Relaxed surfaces of SiNi6Ga2Cu3 (P-3m1)

Miller indices refer to the conventional cell with roughly a = 5.0 Å, c = 12.3 Å. A slab's termination, or an adsorbate's site, needn't be the most stable one. Unless it was free, the lattice is the bulk crystal's, which may come from another functional.

A (0001) slab (6 Cu, 4 Ga, 12 Ni and 2 Si atoms), relaxed in r2SCAN:
24
Lattice="5.0255 0 0 -2.5128 4.3522 0 0 0 24.3017" pbc="T T F"
Cu 1.255 0.725 7.104
Cu 3.77 0.725 7.104
Ga 0 2.901 7.059
Cu 2.513 2.903 7.104
Ga 0 0 9.227
Ni 2.513 0.005 9.164
Ni 1.261 2.174 9.164
Ni 3.765 2.174 9.164
Si 2.513 1.451 11.129
Ni 0 1.473 11.185
Ni -1.237 3.616 11.185
Ni 1.237 3.616 11.185
Ni 1.276 0.737 13.117
Ni 3.75 0.737 13.117
Ni 2.513 2.879 13.117
Si 0 2.901 13.173
Ga 0 0 15.075
Ni -1.252 2.179 15.138
Ni 1.252 2.179 15.138
Ni 0 4.347 15.138
Cu 0 1.45 17.198
Ga 2.513 1.451 17.242
Cu -1.257 3.627 17.198
Cu 1.257 3.627 17.198

A (0001) slab with C added as an adsorbate (1 C, 18 Cu, 12 Ga, 36 Ni and 6 Si atoms), relaxed in r2SCAN with the first 36 atoms held:
73
Lattice="0 8.7044 0 -7.5383 4.3522 0 0 0 24.3017" pbc="T T F"
Ga -5.026 2.901 5.809
Ga 0 2.901 5.809
Ga -2.513 7.254 5.809
Cu -1.255 0.725 5.854
Cu -2.513 2.903 5.854
Cu -6.283 5.077 5.854
Cu -3.768 5.077 5.854
Cu -1.257 5.077 5.854
Cu -5.026 7.255 5.854
Cu 0 7.255 5.854
Cu -6.281 9.429 5.854
Cu -3.77 9.429 5.854
Ni -3.765 2.174 7.914
Ni -1.261 2.174 7.914
Ni -5.026 4.357 7.914
Ni 0 4.357 7.914
Ni -6.278 6.526 7.914
Ni -3.773 6.526 7.914
Ni -1.252 6.526 7.914
Ni -2.513 8.709 7.914
Ni -6.286 10.878 7.914
Ga 0 0 7.977
Ga -2.513 4.352 7.977
Ga -5.026 8.704 7.977
Si -2.513 1.451 9.879
Ni 0 1.473 9.935
Ni -6.262 3.616 9.935
Ni -3.789 3.616 9.935
Ni -1.237 3.616 9.935
Si -5.026 5.803 9.879
Ni -2.513 5.825 9.935
Si 0 5.803 9.879
Ni -6.301 7.968 9.935
Ni -3.75 7.968 9.935
Ni -1.276 7.968 9.935
Ni -5.026 10.178 9.935
Ni -1.271 0.748 11.876
Si -5.021 2.911 11.911
Ni -2.512 2.883 11.872
Ni -6.25 5.086 11.865
Ni -3.781 5.084 11.865
Ni -1.239 5.086 11.872
Ni -5.017 7.222 11.865
Si -2.519 7.245 11.911
Si -7.536 7.252 11.93
Ni -6.309 9.432 11.876
Ni -3.751 9.434 11.857
Ni -7.532 11.588 11.857
Ga -7.526 4.379 13.813
Ga -2.537 4.366 13.845
Ga -5.043 8.68 13.813
Ni -1.273 2.211 13.921
Ni -0.038 4.35 13.921
Ni -5.014 4.353 13.898
Ni -6.294 6.536 13.874
Ni -3.764 6.517 13.898
Ni -1.25 6.56 13.864
Ni -2.521 8.685 13.865
Ni -6.269 10.898 13.865
Ni -3.794 10.859 13.864
Cu -6.322 3.659 15.933
Cu -3.817 7.998 15.933
Cu -1.202 8.098 15.922
Cu -5.102 10.048 15.922
Ga -2.518 10.112 15.926
Ga -7.503 10.181 15.926
Cu -0.01 1.526 15.96
Cu -3.937 3.367 15.971
Cu -2.372 6.078 15.971
Cu -6.352 7.95 15.96
Cu -1.475 3.753 16.101
Ga -4.994 5.785 16.138
C -3.245 4.775 16.855

A (0001) slab with C added as an adsorbate (1 C, 18 Cu, 12 Ga, 36 Ni and 6 Si atoms), relaxed in r2SCAN with the first 36 atoms held:
73
Lattice="0 8.7044 0 -7.5383 4.3522 0 0 0 24.3017" pbc="T T F"
Ga -5.026 2.901 5.809
Ga 0 2.901 5.809
Ga -2.513 7.254 5.809
Cu -1.255 0.725 5.854
Cu -2.513 2.903 5.854
Cu -6.283 5.077 5.854
Cu -3.768 5.077 5.854
Cu -1.257 5.077 5.854
Cu -5.026 7.255 5.854
Cu 0 7.255 5.854
Cu -6.281 9.429 5.854
Cu -3.77 9.429 5.854
Ni -3.765 2.174 7.914
Ni -1.261 2.174 7.914
Ni -5.026 4.357 7.914
Ni 0 4.357 7.914
Ni -6.278 6.526 7.914
Ni -3.773 6.526 7.914
Ni -1.252 6.526 7.914
Ni -2.513 8.709 7.914
Ni -6.286 10.878 7.914
Ga 0 0 7.977
Ga -2.513 4.352 7.977
Ga -5.026 8.704 7.977
Si -2.513 1.451 9.879
Ni 0 1.473 9.935
Ni -6.262 3.616 9.935
Ni -3.789 3.616 9.935
Ni -1.237 3.616 9.935
Si -5.026 5.803 9.879
Ni -2.513 5.825 9.935
Si 0 5.803 9.879
Ni -6.301 7.968 9.935
Ni -3.75 7.968 9.935
Ni -1.276 7.968 9.935
Ni -5.026 10.178 9.935
Ni -1.271 0.738 11.863
Si -5.032 2.921 11.922
Ni -2.516 2.886 11.865
Ni -6.263 5.088 11.857
Ni -3.796 5.087 11.871
Ni -1.238 5.093 11.874
Si -7.524 7.238 11.922
Ni -5.03 7.225 11.871
Si -2.519 7.25 11.922
Ni -6.297 9.435 11.865
Ni -3.746 9.438 11.874
Ni -7.535 11.587 11.863
Ga -7.514 4.366 13.823
Ga -2.521 4.367 13.827
Ga -5.017 8.69 13.827
Ni -3.783 2.19 13.877
Ni -1.253 2.19 13.874
Ni -5.035 4.364 13.901
Ni -6.277 6.515 13.901
Ni -3.756 6.536 13.882
Ni -1.24 6.552 13.887
Ni -7.533 8.685 13.877
Ni -2.484 8.707 13.887
Ni -6.268 10.877 13.874
Ga -2.544 1.485 15.926
Cu -3.76 3.666 15.94
Cu -1.274 3.66 15.938
Cu -2.462 5.839 15.945
Cu -6.243 7.968 15.94
Cu -3.712 8.005 15.945
Ga -7.524 10.111 15.926
Cu -5.006 10.124 15.938
Cu -0.076 1.553 15.963
Cu -1.206 8.008 15.964
Cu -6.232 12.214 15.963
Ga -4.841 5.909 16.382
C -6.439 4.987 17.019

A (0001) slab with C added as an adsorbate (1 C, 18 Cu, 12 Ga, 36 Ni and 6 Si atoms), relaxed in r2SCAN with the first 36 atoms held:
73
Lattice="0 8.7044 0 -7.5383 4.3522 0 0 0 24.3017" pbc="T T F"
Ga -5.026 2.901 5.809
Ga 0 2.901 5.809
Ga -2.513 7.254 5.809
Cu -1.255 0.725 5.854
Cu -2.513 2.903 5.854
Cu -6.283 5.077 5.854
Cu -3.768 5.077 5.854
Cu -1.257 5.077 5.854
Cu -5.026 7.255 5.854
Cu 0 7.255 5.854
Cu -6.281 9.429 5.854
Cu -3.77 9.429 5.854
Ni -3.765 2.174 7.914
Ni -1.261 2.174 7.914
Ni -5.026 4.357 7.914
Ni 0 4.357 7.914
Ni -6.278 6.526 7.914
Ni -3.773 6.526 7.914
Ni -1.252 6.526 7.914
Ni -2.513 8.709 7.914
Ni -6.286 10.878 7.914
Ga 0 0 7.977
Ga -2.513 4.352 7.977
Ga -5.026 8.704 7.977
Si -2.513 1.451 9.879
Ni 0 1.473 9.935
Ni -6.262 3.616 9.935
Ni -3.789 3.616 9.935
Ni -1.237 3.616 9.935
Si -5.026 5.803 9.879
Ni -2.513 5.825 9.935
Si 0 5.803 9.879
Ni -6.301 7.968 9.935
Ni -3.75 7.968 9.935
Ni -1.276 7.968 9.935
Ni -5.026 10.178 9.935
Ni -1.272 0.734 11.854
Si -5.009 2.892 11.949
Ni -2.527 2.874 11.88
Si -0.009 2.894 11.903
Ni -6.253 5.083 11.86
Ni -3.782 5.09 11.875
Ni -1.238 5.079 11.861
Ni -5.018 7.237 11.861
Si -2.51 7.265 11.903
Ni -6.299 9.435 11.875
Ni -3.753 9.456 11.88
Ni -7.529 11.578 11.86
Ga -7.514 4.338 13.807
Ga -2.523 4.33 13.835
Ni -6.272 6.545 13.85
Ni -1.266 6.511 13.85
Ga -5.011 8.724 13.835
Ni -1.231 2.156 13.87
Ni -0.012 4.334 13.873
Ni -5.012 4.358 13.897
Ni -3.76 6.548 13.873
Ni -2.483 8.692 13.87
Ni -6.28 10.866 13.897
Ni -3.751 2.166 13.963
Cu -1.27 3.61 15.923
Cu -7.465 5.788 15.912
Cu -2.528 5.822 15.922
Ga -0.051 5.775 15.948
Ga -5.027 5.862 15.948
Cu -1.207 7.923 15.912
Cu -6.306 7.983 15.922
Cu -3.761 8 15.923
Cu -6.284 3.628 15.961
Ga -2.3 1.328 16.074
Cu -3.821 3.704 16.057
Cu -5.118 10.162 16.057
C -3.742 2.161 17.065

A (0001) slab (18 Cu, 12 Ga, 36 Ni and 6 Si atoms), relaxed in r2SCAN with the first 36 atoms held:
72
Lattice="0 8.7044 0 -7.5383 4.3522 0 0 0 24.3017" pbc="T T F"
Ga -5.026 2.901 5.809
Ga 0 2.901 5.809
Ga -2.513 7.254 5.809
Cu -1.255 0.725 5.854
Cu -2.513 2.903 5.854
Cu -6.283 5.077 5.854
Cu -3.768 5.077 5.854
Cu -1.257 5.077 5.854
Cu -5.026 7.255 5.854
Cu 0 7.255 5.854
Cu -6.281 9.429 5.854
Cu -3.77 9.429 5.854
Ni -3.765 2.174 7.914
Ni -1.261 2.174 7.914
Ni -5.026 4.357 7.914
Ni 0 4.357 7.914
Ni -6.278 6.526 7.914
Ni -3.773 6.526 7.914
Ni -1.252 6.526 7.914
Ni -2.513 8.709 7.914
Ni -6.286 10.878 7.914
Ga 0 0 7.977
Ga -2.513 4.352 7.977
Ga -5.026 8.704 7.977
Si -2.513 1.451 9.879
Ni 0 1.473 9.935
Ni -6.262 3.616 9.935
Ni -3.789 3.616 9.935
Ni -1.237 3.616 9.935
Si -5.026 5.803 9.879
Ni -2.513 5.825 9.935
Si 0 5.803 9.879
Ni -6.301 7.968 9.935
Ni -3.75 7.968 9.935
Ni -1.276 7.968 9.935
Ni -5.026 10.178 9.935
Ni -1.275 0.737 11.868
Si -5.024 2.903 11.925
Ni -2.512 2.88 11.868
Ni -6.262 5.089 11.868
Ni -3.788 5.089 11.869
Ni -1.236 5.089 11.868
Ni -5.025 7.232 11.869
Si -7.536 7.254 11.925
Si -2.511 7.254 11.925
Ni -6.3 9.441 11.868
Ni -3.749 9.442 11.868
Ni -7.537 11.584 11.868
Ga 0 0 13.826
Ga -2.511 4.353 13.827
Ga -5.024 8.706 13.827
Ni -3.771 2.18 13.891
Ni -1.25 2.179 13.89
Ni -5.024 4.349 13.891
Ni -6.284 6.531 13.891
Ni -3.764 6.531 13.89
Ni -1.259 6.531 13.89
Ni -7.536 8.701 13.891
Ni -2.512 8.701 13.89
Ni -6.276 10.884 13.89
Cu -6.28 3.63 15.949
Cu -3.766 3.629 15.95
Cu -1.254 3.627 15.949
Cu -7.535 5.803 15.949
Cu -2.511 5.803 15.949
Cu -6.279 7.98 15.95
Cu -3.768 7.98 15.949
Cu -1.254 7.98 15.949
Cu -5.024 10.157 15.949
Ga -2.511 1.452 15.998
Ga -5.021 5.805 16.004
Ga -7.536 10.157 15.998

A (0001) slab with CH3 added as an adsorbate (1 C, 18 Cu, 12 Ga, 3 H, 36 Ni and 6 Si atoms), relaxed in r2SCAN with the first 36 atoms held:
76
Lattice="0 8.7044 0 -7.5383 4.3522 0 0 0 24.3017" pbc="T T F"
Ga -5.026 2.901 5.809
Ga 0 2.901 5.809
Ga -2.513 7.254 5.809
Cu -1.255 0.725 5.854
Cu -2.513 2.903 5.854
Cu -6.283 5.077 5.854
Cu -3.768 5.077 5.854
Cu -1.257 5.077 5.854
Cu -5.026 7.255 5.854
Cu 0 7.255 5.854
Cu -6.281 9.429 5.854
Cu -3.77 9.429 5.854
Ni -3.765 2.174 7.914
Ni -1.261 2.174 7.914
Ni -5.026 4.357 7.914
Ni 0 4.357 7.914
Ni -6.278 6.526 7.914
Ni -3.773 6.526 7.914
Ni -1.252 6.526 7.914
Ni -2.513 8.709 7.914
Ni -6.286 10.878 7.914
Ga 0 0 7.977
Ga -2.513 4.352 7.977
Ga -5.026 8.704 7.977
Si -2.513 1.451 9.879
Ni 0 1.473 9.935
Ni -6.262 3.616 9.935
Ni -3.789 3.616 9.935
Ni -1.237 3.616 9.935
Si -5.026 5.803 9.879
Ni -2.513 5.825 9.935
Si 0 5.803 9.879
Ni -6.301 7.968 9.935
Ni -3.75 7.968 9.935
Ni -1.276 7.968 9.935
Ni -5.026 10.178 9.935
Ni -1.272 0.748 11.873
Si -5.016 2.907 11.909
Ni -2.513 2.881 11.869
Si -0.009 2.907 11.909
Ni -6.255 5.08 11.873
Ni -3.787 5.088 11.869
Ni -1.239 5.088 11.869
Ni -5.014 7.229 11.873
Si -2.513 7.243 11.909
Ni -0.011 7.229 11.873
Ni -6.309 9.432 11.873
Ni -3.753 9.453 11.873
Ga 0 0.001 13.82
Ga -2.513 4.353 13.819
Ga -5.025 8.705 13.82
Ni -3.767 2.19 13.904
Ni -1.258 2.19 13.904
Ni -5.013 4.348 13.904
Ni -0.012 4.348 13.904
Ni -6.301 6.54 13.863
Ni -3.758 6.521 13.904
Ni -1.267 6.521 13.904
Ni -2.513 8.683 13.863
Ni -6.262 10.892 13.863
Cu -0.021 1.45 15.947
Cu -6.273 3.647 15.947
Ga -5.082 5.836 15.914
Cu -6.29 7.999 15.947
Cu -3.781 7.963 15.947
Cu -1.244 7.963 15.947
Ga -2.513 10.09 15.914
Ga -7.481 10.189 15.914
Cu -5.004 10.154 15.947
Cu -3.758 3.634 15.997
Cu -1.267 3.634 15.997
Cu -2.512 5.791 15.997
C -2.512 4.352 17.677
H -3.389 3.846 18.106
H -1.636 3.845 18.106
H -2.512 5.364 18.106

A (0001) slab with CH3 added as an adsorbate (1 C, 18 Cu, 12 Ga, 3 H, 36 Ni and 6 Si atoms), relaxed in r2SCAN with the first 36 atoms held:
76
Lattice="0 8.7044 0 -7.5383 4.3522 0 0 0 24.3017" pbc="T T F"
Ga -5.026 2.901 5.809
Ga 0 2.901 5.809
Ga -2.513 7.254 5.809
Cu -1.255 0.725 5.854
Cu -2.513 2.903 5.854
Cu -6.283 5.077 5.854
Cu -3.768 5.077 5.854
Cu -1.257 5.077 5.854
Cu -5.026 7.255 5.854
Cu 0 7.255 5.854
Cu -6.281 9.429 5.854
Cu -3.77 9.429 5.854
Ni -3.765 2.174 7.914
Ni -1.261 2.174 7.914
Ni -5.026 4.357 7.914
Ni 0 4.357 7.914
Ni -6.278 6.526 7.914
Ni -3.773 6.526 7.914
Ni -1.252 6.526 7.914
Ni -2.513 8.709 7.914
Ni -6.286 10.878 7.914
Ga 0 0 7.977
Ga -2.513 4.352 7.977
Ga -5.026 8.704 7.977
Si -2.513 1.451 9.879
Ni 0 1.473 9.935
Ni -6.262 3.616 9.935
Ni -3.789 3.616 9.935
Ni -1.237 3.616 9.935
Si -5.026 5.803 9.879
Ni -2.513 5.825 9.935
Si 0 5.803 9.879
Ni -6.301 7.968 9.935
Ni -3.75 7.968 9.935
Ni -1.276 7.968 9.935
Ni -5.026 10.178 9.935
Ni -1.276 0.743 11.868
Si -5.015 2.907 11.912
Ni -2.516 2.883 11.871
Si -0.008 2.906 11.903
Ni -6.256 5.078 11.869
Ni -3.789 5.089 11.869
Ni -1.242 5.089 11.871
Ni -5.013 7.231 11.869
Si -2.512 7.242 11.912
Ni -0.016 7.228 11.879
Ni -6.307 9.438 11.868
Ni -3.755 9.456 11.879
Ga -2.519 4.356 13.824
Ga -5.022 8.706 13.82
Ga 0 8.701 13.82
Ni -3.761 2.198 13.921
Ni -1.254 2.178 13.884
Ni -5.015 4.347 13.902
Ni 0 4.35 13.884
Ni -6.303 6.541 13.852
Ni -3.759 6.522 13.902
Ni -1.271 6.51 13.921
Ni -2.509 8.681 13.868
Ni -6.26 10.889 13.868
Cu -0.012 1.436 15.948
Cu -6.265 3.637 15.943
Cu -1.222 3.607 15.916
Ga -5.084 5.837 15.891
Cu -6.275 7.997 15.948
Cu -3.77 7.96 15.943
Ga -2.499 10.093 15.924
Ga -7.477 10.175 15.924
Cu -3.73 3.648 16.038
Cu -2.511 5.759 16.038
Cu -1.243 7.948 15.953
Cu -4.992 10.159 15.953
C -2.841 4.542 17.824
H -2.801 3.518 18.207
H -1.935 5.019 18.207
H -3.692 5.033 18.294
